Relaxed structures from a DFT study of these cases:
- a 2-atom Co cluster on Al(111)
- a single Co adatom on Al(111)
- a 3-atom Co cluster on Al(111)
- a 4-atom Co cluster on Al(111)
- a 5-atom Co cluster on Al(111)
- a 6-atom Co cluster on Al(111)

They can include metastable forms and reference structures, such as a clean host or a free molecule. Learned potentials proposed many of the starting structures, and made any amorphous part.

A slab (Al64Co6, net moment 10.8 μB), relaxed in r2SCAN+rVV10 with the first 32 atoms held:
70
Lattice="11.284 0 0 5.642 9.7722 0 0 0 25.4" pbc="T T F"
Al 1.41 0.814 2
Al 4.232 0.814 2
Al 7.052 0.814 2
Al 9.874 0.814 2
Al 2.821 3.257 2
Al 5.642 3.257 2
Al 8.463 3.257 2
Al 11.284 3.257 2
Al 4.232 5.7 2
Al 7.052 5.7 2
Al 9.874 5.7 2
Al 12.694 5.7 2
Al 5.642 8.143 2
Al 8.463 8.143 2
Al 11.284 8.143 2
Al 14.105 8.143 2
Al 2.821 1.629 4.303
Al 5.642 1.629 4.303
Al 8.463 1.629 4.303
Al 11.284 1.629 4.303
Al 4.232 4.072 4.303
Al 7.052 4.072 4.303
Al 9.874 4.072 4.303
Al 12.694 4.072 4.303
Al 5.642 6.515 4.303
Al 8.463 6.515 4.303
Al 11.284 6.515 4.303
Al 14.105 6.515 4.303
Al 7.052 8.958 4.303
Al 9.874 8.958 4.303
Al 12.694 8.958 4.303
Al 15.516 8.958 4.303
Al 7.022 2.425 6.523
Al 9.918 2.42 6.545
Al 8.466 4.937 6.545
Al 4.199 2.433 6.572
Al 12.686 2.45 6.617
Al 2.836 4.898 6.622
Al 5.637 4.906 6.625
Al 7.052 7.345 6.597
Al 9.875 7.319 6.617
Al 12.713 7.337 6.622
Al 11.259 9.749 6.572
Al 5.655 9.764 6.597
Al 8.453 9.767 6.577
Al 14.119 9.759 6.625
Al 11.282 4.885 6.658
Al 15.513 7.328 6.677
Al 8.506 3.282 8.623
Al 6.927 0.733 8.828
Al 5.508 3.191 8.828
Al 1.448 0.809 8.922
Al 4.174 0.781 8.888
Al 9.98 0.798 8.9
Al 2.797 3.257 8.92
Al 12.76 5.739 8.938
Al 7.092 5.801 8.9
Al 11.271 8.123 8.92
Al 5.692 8.173 8.943
Al 8.477 8.179 8.922
Al 11.374 3.3 9.023
Al 9.954 5.756 9.025
Al 4.276 5.712 9.112
Al 14.137 8.177 9.112
Co 7.17 2.511 10.421
Co 9.666 2.524 10.595
Co 8.426 4.664 10.597
Co 8.389 0.525 10.706
Co 6.059 4.561 10.705
Co 8.18 3.091 12.307

A slab (Al64Co6, net moment 5 μB), relaxed in r2SCAN+rVV10 with the first 32 atoms held:
70
Lattice="11.284 0 0 5.642 9.7722 0 0 0 25.4" pbc="T T F"
Al 1.41 0.814 2
Al 4.232 0.814 2
Al 7.052 0.814 2
Al 9.874 0.814 2
Al 2.821 3.257 2
Al 5.642 3.257 2
Al 8.463 3.257 2
Al 11.284 3.257 2
Al 4.232 5.7 2
Al 7.052 5.7 2
Al 9.874 5.7 2
Al 12.694 5.7 2
Al 5.642 8.143 2
Al 8.463 8.143 2
Al 11.284 8.143 2
Al 14.105 8.143 2
Al 2.821 1.629 4.303
Al 5.642 1.629 4.303
Al 8.463 1.629 4.303
Al 11.284 1.629 4.303
Al 4.232 4.072 4.303
Al 7.052 4.072 4.303
Al 9.874 4.072 4.303
Al 12.694 4.072 4.303
Al 5.642 6.515 4.303
Al 8.463 6.515 4.303
Al 11.284 6.515 4.303
Al 14.105 6.515 4.303
Al 7.052 8.958 4.303
Al 9.874 8.958 4.303
Al 12.694 8.958 4.303
Al 15.516 8.958 4.303
Al 11.233 4.942 6.424
Al 5.701 9.686 6.399
Al 9.862 2.512 6.454
Al 2.837 4.836 6.516
Al 5.653 0.03 6.593
Al 12.659 2.436 6.638
Al 6.939 2.473 6.569
Al 4.26 7.334 6.649
Al 12.751 7.494 6.551
Al 8.532 9.748 6.569
Al 5.642 4.923 6.681
Al 7.11 7.307 6.676
Al 9.881 7.331 6.663
Al 8.668 0.196 7.111
Al 4.141 2.47 7.137
Al 8.417 4.815 7.272
Co 11.056 1.319 8.204
Co 8.446 2.438 8.354
Al 12.496 5.719 8.529
Al 10.568 3.668 8.775
Al 5.547 8.729 8.86
Al 2.061 1.181 8.999
Al 4.069 4.927 9.037
Al 9.97 9.315 8.989
Al 6.775 0.721 9.127
Al 14.047 8.066 9.099
Al 6.492 3.526 9.193
Al 6.788 6.238 9.275
Al 9.696 6.619 9.36
Co 8.583 4.622 9.75
Al 9.38 0.798 9.86
Al 4.32 2.213 9.956
Co 13.76 6.075 10.348
Co 11.52 2.176 10.364
Co 11.275 5.106 10.514
Al 11.883 7.476 10.647
Al 13.339 3.786 10.664
Al 4.591 7.009 10.718

A slab (Al64Co6, net moment 8.2 μB), relaxed in RPBE with the first 32 atoms held:
70
Lattice="11.4993 0 0 5.7497 9.9587 0 0 0 25.8846" pbc="T T F"
Al 1.437 0.83 2.038
Al 4.313 0.83 2.038
Al 7.187 0.83 2.038
Al 10.062 0.83 2.038
Al 2.875 3.319 2.038
Al 5.75 3.319 2.038
Al 8.624 3.319 2.038
Al 11.499 3.319 2.038
Al 4.313 5.809 2.038
Al 7.187 5.809 2.038
Al 10.062 5.809 2.038
Al 12.936 5.809 2.038
Al 5.75 8.298 2.038
Al 8.625 8.298 2.038
Al 11.499 8.298 2.038
Al 14.374 8.298 2.038
Al 2.875 1.66 4.385
Al 5.75 1.66 4.385
Al 8.625 1.66 4.385
Al 11.499 1.66 4.385
Al 4.313 4.15 4.385
Al 7.187 4.15 4.385
Al 10.062 4.15 4.385
Al 12.936 4.15 4.385
Al 5.75 6.639 4.385
Al 8.625 6.639 4.385
Al 11.499 6.639 4.385
Al 14.374 6.639 4.385
Al 7.187 9.129 4.385
Al 10.062 9.129 4.385
Al 12.936 9.129 4.385
Al 15.812 9.129 4.385
Al 5.742 0.005 6.644
Al 8.632 0.005 6.644
Al 12.937 7.461 6.644
Al 0.022 0.036 6.741
Al 2.853 0.036 6.741
Al 4.27 2.491 6.741
Al 7.187 2.481 6.675
Al 10.104 2.491 6.741
Al 2.855 4.942 6.741
Al 5.694 4.947 6.659
Al 8.68 4.947 6.659
Al 11.52 4.942 6.741
Al 7.187 7.533 6.659
Al 10.07 7.473 6.675
Al 15.804 7.474 6.675
Al 1.437 2.49 6.935
Al 7.187 5.809 8.759
Al 4.329 0.821 9.035
Al 7.188 0.768 8.966
Al 10.046 0.821 9.036
Al 12.937 5.828 9.036
Al 11.553 8.33 8.967
Al 14.321 8.33 8.967
Al 5.78 3.181 9.064
Al 8.594 3.182 9.065
Al 4.208 5.906 9.065
Al 10.166 5.905 9.065
Al 5.615 8.341 9.065
Al 8.761 8.342 9.064
Al 1.438 0.805 9.391
Al 2.897 3.332 9.391
Al 11.476 3.333 9.393
Co 7.187 4.427 10.712
Co 5.994 6.498 10.713
Co 8.384 6.501 10.712
Co 4.771 4.414 10.811
Co 9.601 4.416 10.811
Co 7.188 8.599 10.811

A slab (Al64Co6, net moment 9 μB), relaxed in RPBE with the first 32 atoms held:
70
Lattice="11.4993 0 0 5.7497 9.9587 0 0 0 25.8846" pbc="T T F"
Al 1.437 0.83 2.038
Al 4.313 0.83 2.038
Al 7.187 0.83 2.038
Al 10.062 0.83 2.038
Al 2.875 3.319 2.038
Al 5.75 3.319 2.038
Al 8.624 3.319 2.038
Al 11.499 3.319 2.038
Al 4.313 5.809 2.038
Al 7.187 5.809 2.038
Al 10.062 5.809 2.038
Al 12.936 5.809 2.038
Al 5.75 8.298 2.038
Al 8.625 8.298 2.038
Al 11.499 8.298 2.038
Al 14.374 8.298 2.038
Al 2.875 1.66 4.385
Al 5.75 1.66 4.385
Al 8.625 1.66 4.385
Al 11.499 1.66 4.385
Al 4.313 4.15 4.385
Al 7.187 4.15 4.385
Al 10.062 4.15 4.385
Al 12.936 4.15 4.385
Al 5.75 6.639 4.385
Al 8.625 6.639 4.385
Al 11.499 6.639 4.385
Al 14.374 6.639 4.385
Al 7.187 9.129 4.385
Al 10.062 9.129 4.385
Al 12.936 9.129 4.385
Al 15.812 9.129 4.385
Al 7.141 2.463 6.63
Al 10.115 2.462 6.641
Al 8.627 5.04 6.641
Al 4.274 2.486 6.675
Al 12.929 2.499 6.719
Al 2.894 5.001 6.725
Al 5.739 5.005 6.734
Al 7.186 7.493 6.699
Al 10.066 7.458 6.719
Al 12.965 7.475 6.725
Al 5.77 9.946 6.699
Al 11.477 9.928 6.676
Al 14.391 9.937 6.734
Al 8.621 9.957 6.679
Al 11.497 4.979 6.779
Al 15.808 7.467 6.8
Al 8.643 3.332 8.726
Al 7.039 0.734 8.984
Al 4.252 0.796 9.025
Al 10.224 0.804 9.037
Al 5.592 3.24 8.983
Al 2.848 3.333 9.049
Al 7.246 5.963 9.037
Al 11.497 8.268 9.049
Al 1.5 0.836 9.059
Al 13.03 5.863 9.079
Al 5.816 8.337 9.083
Al 8.661 8.35 9.059
Al 11.599 3.375 9.202
Al 10.159 5.867 9.204
Al 4.385 5.829 9.304
Al 14.427 8.353 9.305
Co 7.316 2.565 10.583
Co 9.816 2.575 10.672
Co 8.573 4.724 10.674
Co 8.603 0.523 10.767
Co 6.19 4.699 10.766
Co 8.428 3.203 12.398
